Relaxed structures: Fm-3m Ir(110) on Pbam Ru5Si3(010)

2 cells of Ir(110) on 1 of Ru5Si3(010), with [001] along [001]; the film is strained by +4.8% and −3.5% in the plane and −0.6% along its normal. The learned potential PET-MAD placed the film on the substrate, for up to three pairs of terminations. DFT then relaxed up to 6 Å on each side of the interface, with the rest of the substrate held and the rest of the film rigid, and the same atoms of each slab alone.

The interface (18 Ir, 15 Ru and 9 Si atoms), relaxed in r2SCAN+rVV10:
42
Lattice="4.0162 0 0 0 5.2316 0 0 0 38.4" pbc="T T F"
Ru 2.009 4.869 6.641
Si 2.007 2.356 6.727
Ru 0.003 0.761 7.411
Ru 4.014 3.302 7.824
Si 2.009 4.409 8.908
Ru 2.009 1.724 9.081
Ru 0 5.2 10.025
Si 0.001 2.628 10.106
Ru 2.009 3.492 11.201
Si 2.008 0.68 11.427
Ru 0 1.791 12.312
Ru 0 4.407 12.761
Si 2.008 3.296 13.646
Ru 2.008 0.866 13.911
Ru 0 2.622 14.966
Si 0 5.218 14.971
Ru 2.008 4.346 16.047
Si 2.008 1.913 16.257
Ru 0 0.828 17.168
Ru 0 3.427 17.674
Si 2.008 4.593 18.478
Ru 2.008 1.792 18.782
Ru 0 5.218 19.788
Si 0 2.519 19.954
Ir 2.008 3.643 20.924
Ir 2.008 0.997 21.266
Ir 4.016 2.375 22.47
Ir 0 4.985 22.51
Ir 2.008 1.056 23.844
Ir 2.008 3.673 23.804
Ir 0 2.347 25.198
Ir 0 4.965 25.192
Ir 2.007 1.044 26.537
Ir 2.007 3.66 26.537
Ir 4.016 2.353 27.852
Ir 4.016 4.969 27.852
Ir 2.01 1.044 29.215
Ir 2.01 3.66 29.215
Ir 0.003 2.353 30.617
Ir 0.003 4.969 30.617
Ir 2.013 1.046 31.782
Ir 2.013 3.662 31.782

The slab of Pbam Ru5Si3(010) alone (15 Ru and 9 Si atoms), relaxed in r2SCAN+rVV10:
24
Lattice="4.0162 0 0 0 5.2316 0 0 0 26.88" pbc="T T F"
Si 2.007 2.356 6.946
Ru 2.009 4.869 6.861
Ru 0.003 0.761 7.63
Ru 4.014 3.302 8.043
Si 2.009 4.409 9.128
Ru 2.009 1.724 9.3
Ru 0 5.2 10.245
Si 0.001 2.628 10.325
Ru 2.009 3.492 11.42
Si 2.008 0.68 11.646
Ru 0 1.791 12.531
Ru 0 4.407 12.98
Si 2.008 3.296 13.866
Ru 2.008 0.866 14.13
Si 0 0.013 15.184
Ru 0 2.622 15.174
Ru 2.008 4.375 16.271
Si 2.008 1.984 16.629
Ru 0 0.82 17.405
Ru 0 3.424 17.834
Si 2.008 4.638 18.691
Ru 2.008 1.787 19.123
Ru 0 5.146 19.951
Si 0 2.574 20.055

The strained slab of Fm-3m Ir(110) alone (18 Ir atoms), relaxed in r2SCAN+rVV10:
18
Lattice="4.0162 0 0 0 5.2316 0 0 0 24" pbc="T T F"
Ir 2.004 1.031 6.775
Ir 2.004 3.647 6.775
Ir 4.012 2.339 7.911
Ir 4.012 4.955 7.911
Ir 2.004 1.031 9.349
Ir 2.004 3.647 9.349
Ir 4.013 2.339 10.658
Ir 4.013 4.954 10.658
Ir 2.004 1.031 12.006
Ir 2.004 3.647 12.006
Ir 4.013 2.339 13.32
Ir 4.013 4.955 13.32
Ir 2.007 1.03 14.683
Ir 2.007 3.646 14.683
Ir 0 2.34 16.085
Ir 0 4.955 16.085
Ir 2.01 1.033 17.251
Ir 2.01 3.648 17.251

The interface (18 Ir, 15 Ru and 9 Si atoms), relaxed in r2SCAN+rVV10:
42
Lattice="4.0162 0 0 0 5.2316 0 0 0 38.4" pbc="T T F"
Si 0.001 5.194 6.52
Ru 0.002 2.482 6.605
Ru 2.01 4.418 7.446
Si 2.01 2.003 7.861
Ru 0 0.781 8.742
Ru 4.015 3.409 9.147
Si 2.009 4.576 9.933
Ru 2.008 1.747 10.294
Si 0 2.618 11.366
Ru 4.015 5.219 11.355
Ru 2.008 3.482 12.414
Si 2.008 0.68 12.679
Ru 0 1.791 13.564
Ru 0 4.407 14.013
Si 2.008 3.261 14.859
Ru 2.008 0.847 15.17
Ru 0 2.617 16.225
Si 0 5.188 16.219
Ru 2.008 4.342 17.331
Si 2.008 1.909 17.504
Ru 0 0.831 18.391
Ru 0 3.437 18.944
Si 2.009 4.589 19.795
Ru 2.008 1.787 20.012
Ir 0 0.094 21.051
Ir 0.001 2.695 21.392
Ir 2.008 1.481 22.622
Ir 2.009 4.101 22.579
Ir 0 0.163 23.918
Ir 0.001 2.785 23.969
Ir 2.009 1.45 25.307
Ir 2.009 4.067 25.301
Ir 0 0.155 26.653
Ir 0 2.771 26.653
Ir 2.009 1.464 27.967
Ir 2.009 4.079 27.967
Ir 0.003 0.155 29.33
Ir 0.003 2.771 29.33
Ir 2.012 1.464 30.732
Ir 2.012 4.08 30.732
Ir 0.006 0.157 31.897
Ir 0.006 2.773 31.897

The slab of Pbam Ru5Si3(010) alone (15 Ru and 9 Si atoms), relaxed in r2SCAN+rVV10:
24
Lattice="4.0162 0 0 0 5.2316 0 0 0 26.88" pbc="T T F"
Ru 0.002 2.482 6.947
Si 0.001 5.194 6.862
Ru 2.01 4.418 7.788
Si 2.01 2.003 8.203
Ru 0 0.781 9.084
Ru 4.015 3.409 9.489
Si 2.009 4.576 10.275
Ru 2.008 1.747 10.636
Si 0 2.618 11.708
Ru 4.015 5.219 11.697
Ru 2.008 3.482 12.756
Si 2.008 0.68 13.021
Ru 0 1.791 13.906
Ru 0 4.407 14.355
Si 2.008 3.244 15.17
Ru 2.008 0.846 15.484
Si 0 0.015 16.575
Ru 0 2.599 16.643
Ru 2.008 4.318 17.595
Si 2.008 1.78 17.759
Ru 0 0.756 18.848
Ru 0 3.462 19.201
Ru 2.008 2.28 20.035
Si 2.008 4.946 19.95

The interface (18 Ir, 15 Ru and 9 Si atoms), relaxed in r2SCAN+rVV10:
42
Lattice="4.0162 0 0 0 5.2316 0 0 0 38.4" pbc="T T F"
Ru 4.013 0.756 6.575
Ru 4.014 3.445 6.772
Si 2.007 4.412 7.636
Ru 2.007 1.643 7.712
Ru 0 0.028 9.018
Si 4.016 2.653 8.97
Ru 2.008 3.442 9.975
Si 2.008 0.65 10.337
Ru 4.015 1.802 11.177
Ru 0 4.407 11.636
Si 2.008 3.296 12.521
Ru 2.008 0.866 12.786
Si 0 0 13.855
Ru 0 2.616 13.855
Ru 2.008 4.361 14.916
Si 2.008 1.935 15.165
Ru 0 0.832 16.062
Ru 0 3.453 16.517
Si 2.008 4.57 17.374
Ru 2.008 1.756 17.678
Si 0 2.614 18.699
Ru 0 5.225 18.753
Ru 2.008 3.474 19.855
Si 2.008 0.748 20.008
Ir 0 1.859 21.002
Ir 4.016 4.468 21.311
Ir 2.007 0.628 22.541
Ir 2.008 3.239 22.573
Ir 4.016 1.927 23.871
Ir 4.016 4.54 23.906
Ir 2.008 3.22 25.249
Ir 2.008 0.602 25.259
Ir 4.015 1.914 26.599
Ir 4.015 4.53 26.599
Ir 2.007 0.607 27.913
Ir 2.007 3.223 27.913
Ir 0.002 1.914 29.276
Ir 0.002 4.53 29.276
Ir 2.011 0.608 30.679
Ir 2.011 3.224 30.679
Ir 0.005 1.916 31.844
Ir 0.005 4.532 31.844

The slab of Pbam Ru5Si3(010) alone (15 Ru and 9 Si atoms), relaxed in r2SCAN+rVV10:
24
Lattice="4.0162 0 0 0 5.2316 0 0 0 26.88" pbc="T T F"
Ru 4.013 0.756 6.825
Ru 4.014 3.445 7.022
Si 2.007 4.412 7.886
Ru 2.007 1.643 7.962
Si 4.016 2.653 9.22
Ru 0 0.028 9.268
Ru 2.008 3.442 10.225
Si 2.008 0.65 10.587
Ru 4.015 1.802 11.427
Ru 0 4.407 11.886
Si 2.008 3.296 12.771
Ru 2.008 0.866 13.036
Si 0 0 14.105
Ru 0 2.616 14.105
Ru 2.008 4.354 15.179
Si 2.008 1.905 15.36
Ru 0 0.834 16.324
Ru 0 3.456 16.776
Si 2.008 4.54 17.645
Ru 2.008 1.776 17.841
Ru 0 0.055 18.969
Si 0 2.624 19.044
Ru 2.008 3.565 19.97
Si 2.008 0.918 20.08
